Relaxed point defects in Mn2Ti3O8 (P4332)

Each is one defect in a periodic cell, named by the atoms that it adds and removes. Nearby atoms may have rearranged, and its site needn't be the most stable one. Unless it was free, the lattice is the bulk crystal's, which may come from another functional.

One O vacancy (Mn16O63Ti24), relaxed in r2SCAN:
103
Lattice="8.508 0 0 0 8.508 -8.508 17.016 17.016 0" pbc="T T T"
Mn 12.755 12.766 -8.498
Mn 8.493 16.988 -8.504
Mn 21.237 21.265 -8.49
O 9.727 11.862 -7.676
O 18.259 20.422 -7.713
O 16.214 22.498 -7.68
O 7.68 13.977 -7.605
O 9.808 15.783 -7.595
O 13.718 16.064 -7.552
O 18.308 24.274 -7.636
O 22.206 24.562 -7.571
Ti 3.16 7.48 -7.453
Ti 5.309 9.613 -7.5
Ti 13.827 18.121 -7.484
Ti 9.537 13.821 -7.402
Ti 11.659 15.992 -7.445
Ti 18.031 22.361 -7.359
O 3.35 9.333 -7.297
O 5.165 11.463 -7.278
O 11.588 13.938 -7.325
O 11.863 17.851 -7.296
O 13.679 19.972 -7.282
O 20.094 22.451 -7.317
O 7.266 9.407 -7.224
O 15.798 17.933 -7.211
Mn 10.638 10.632 -6.38
Mn 14.888 14.888 -6.373
Mn 19.143 19.163 -6.386
Mn 23.405 23.385 -6.423
O 3.334 7.209 -5.482
O 13.656 13.592 -5.453
O 9.734 13.671 -5.549
O 11.843 15.721 -5.482
O 18.258 22.148 -5.512
O 22.182 22.096 -5.48
Ti 7.478 9.557 -5.368
O 5.426 9.68 -5.434
Ti 16.013 18.075 -5.362
O 13.947 18.186 -5.432
Ti 3.201 5.357 -5.266
Ti 13.874 11.741 -5.316
Ti 22.382 20.243 -5.314
O 9.333 9.704 -5.169
O 7.215 11.527 -5.169
O 11.807 11.809 -5.201
Ti 11.685 13.878 -5.248
O 15.73 20.034 -5.17
O 20.33 20.31 -5.202
O 7.285 7.59 -5.1
O 15.816 16.115 -5.084
O 17.864 18.224 -5.146
Mn 4.26 8.501 -4.263
Mn 12.765 17.016 -4.265
Mn 8.508 4.229 -4.224
Mn 8.524 12.742 -4.245
O 3.066 5.147 -3.411
O 13.598 11.539 -3.35
O 11.504 13.658 -3.404
O 22.113 20.047 -3.356
O 7.552 9.442 -3.317
O 11.469 9.72 -3.345
O 16.079 17.96 -3.294
O 19.989 18.237 -3.329
Ti 7.441 7.382 -3.246
Ti 9.614 9.502 -3.208
Ti 11.74 11.687 -3.173
Ti 15.963 15.93 -3.226
Ti 18.148 18.008 -3.173
Ti 3.243 3.187 -3.141
O 9.403 7.647 -3.066
O 9.693 11.554 -3.092
O 18.206 20.082 -3.07
O 7.581 5.534 -3.023
O 5.481 7.587 -2.958
O 16.149 14.06 -3.017
O 13.989 16.092 -2.975
O 17.928 16.163 -2.987
Mn 10.64 6.373 -2.126
Mn 14.922 10.635 -2.129
Mn 23.405 19.13 -2.121
Mn 18.99 14.72 -1.978
O 3.033 3.336 -1.29
O 11.519 11.868 -1.307
O 0.919 1.29 -1.219
O 7.614 3.416 -1.211
O 7.334 7.321 -1.183
O 9.398 9.752 -1.25
O 16.183 11.956 -1.249
O 15.812 15.838 -1.189
Ti 7.4 5.269 -1.056
Ti 13.789 7.444 -1.107
Ti 15.863 13.775 -1.109
Ti 22.247 15.937 -1.132
Ti 9.576 3.142 -1.022
O 9.462 5.202 -0.953
Ti 18.116 11.597 -1.022
O 5.55 5.48 -0.904
O 11.935 7.293 -0.898
O 14.016 13.987 -0.904
O 20.401 15.765 -0.914
O 5.441 0.891 -0.842
O 13.995 9.408 -0.83
Mn 16.994 17 -0.022
